Relaxed structures: Im-3m Li(110) on P4/mmm FeNi(101)

5 cells of Li(110) on 4 of FeNi(101), with [1-10] along [010]; the film is strained by +1.7% and −0.3% in the plane and +0.0% along its normal. The learned potential PET-MAD placed the film on the substrate, for up to three pairs of terminations. DFT then relaxed up to 6 Å on each side of the interface, with the rest of the substrate held and the rest of the film rigid, and the same atoms of each slab alone.

The interface (Fe24Li25Ni24), relaxed in r2SCAN+rVV10:
73
Lattice="-4.9959 0 0 -2.4979 -8.6581 0 0 0 35.84" pbc="T T F"
Fe -6.245 -7.927 6.849
Fe -3.747 -7.927 6.849
Ni -4.996 -5.763 6.849
Ni -2.498 -5.763 6.849
Fe -3.747 -3.598 6.849
Fe -1.249 -3.598 6.849
Ni -4.996 -1.434 6.849
Ni -2.498 -1.434 6.849
Ni -4.996 -8.651 8.89
Ni -2.498 -8.651 8.89
Fe -6.245 -6.486 8.89
Fe -3.747 -6.486 8.89
Ni -4.996 -4.322 8.89
Ni -2.498 -4.322 8.89
Fe -3.747 -2.157 8.89
Fe -1.249 -2.157 8.89
Ni -4.996 -7.209 10.93
Ni -2.498 -7.209 10.93
Fe -6.245 -5.045 10.93
Fe -3.747 -5.045 10.93
Ni -4.996 -2.88 10.93
Ni -2.498 -2.88 10.93
Fe -3.747 -0.716 10.93
Fe -1.249 -0.716 10.93
Fe -6.248 -7.919 12.969
Fe -3.749 -7.913 12.985
Ni -4.995 -5.757 12.97
Ni -2.504 -5.756 12.97
Fe -3.75 -3.584 12.962
Fe -1.252 -3.588 12.976
Ni -4.998 -1.426 12.974
Ni -2.5 -1.426 12.974
Ni -5.004 -8.652 15.014
Ni -2.497 -8.652 15.014
Fe -6.247 -6.504 14.988
Fe -3.75 -6.497 15.046
Ni -4.989 -4.321 14.997
Ni -2.512 -4.321 14.996
Fe -3.75 -2.177 15.017
Fe -1.251 -2.163 15.019
Fe -6.252 -4.997 16.931
Fe -3.753 -0.761 17.02
Fe -1.256 -0.592 17.032
Ni -5.036 -7.168 17.074
Ni -2.463 -7.169 17.071
Fe -3.753 -5.017 17.081
Ni -5.025 -2.851 17.065
Ni -2.475 -2.848 17.066
Li -3.741 -6.862 19.226
Li -3.74 -3.302 19.221
Li -6.238 -8.329 19.286
Li -1.239 -1.83 19.279
Li -6.235 -5.11 19.387
Li -3.767 -8.554 21.833
Li -3.768 -5.091 21.813
Li -3.769 -1.623 21.83
Li -6.267 -6.814 21.933
Li -1.27 -3.369 21.925
Li -6.3 -8.556 24.305
Li -3.803 -6.824 24.305
Li -6.3 -5.093 24.305
Li -3.803 -3.361 24.305
Li -1.304 -1.629 24.305
Li -3.805 -8.553 26.723
Li -6.303 -6.822 26.723
Li -3.805 -5.09 26.723
Li -1.307 -3.358 26.723
Li -3.805 -1.627 26.723
Li -6.31 -8.552 29.087
Li -3.812 -6.82 29.087
Li -6.31 -5.088 29.087
Li -3.812 -3.357 29.087
Li -1.314 -1.625 29.087

The strained slab of Im-3m Li(110) alone (Li25), relaxed in r2SCAN+rVV10:
25
Lattice="-4.9959 0 0 -2.4979 -8.6581 0 0 0 23.04" pbc="T T F"
Li -6.322 -8.566 6.742
Li -3.824 -6.834 6.742
Li -6.322 -5.102 6.742
Li -3.824 -3.371 6.742
Li -1.326 -1.639 6.742
Li -3.816 -8.567 9.104
Li -6.314 -6.836 9.104
Li -3.816 -5.104 9.104
Li -1.318 -3.373 9.104
Li -3.816 -1.641 9.104
Li -6.31 -8.571 11.517
Li -3.812 -6.839 11.517
Li -6.31 -5.107 11.517
Li -3.813 -3.376 11.517
Li -1.315 -1.644 11.517
Li -3.815 -8.568 13.935
Li -6.313 -6.836 13.935
Li -3.815 -5.105 13.935
Li -1.317 -3.373 13.935
Li -3.815 -1.642 13.935
Li -6.32 -8.566 16.298
Li -3.822 -6.835 16.298
Li -6.32 -5.103 16.298
Li -3.822 -3.372 16.298
Li -1.324 -1.64 16.298
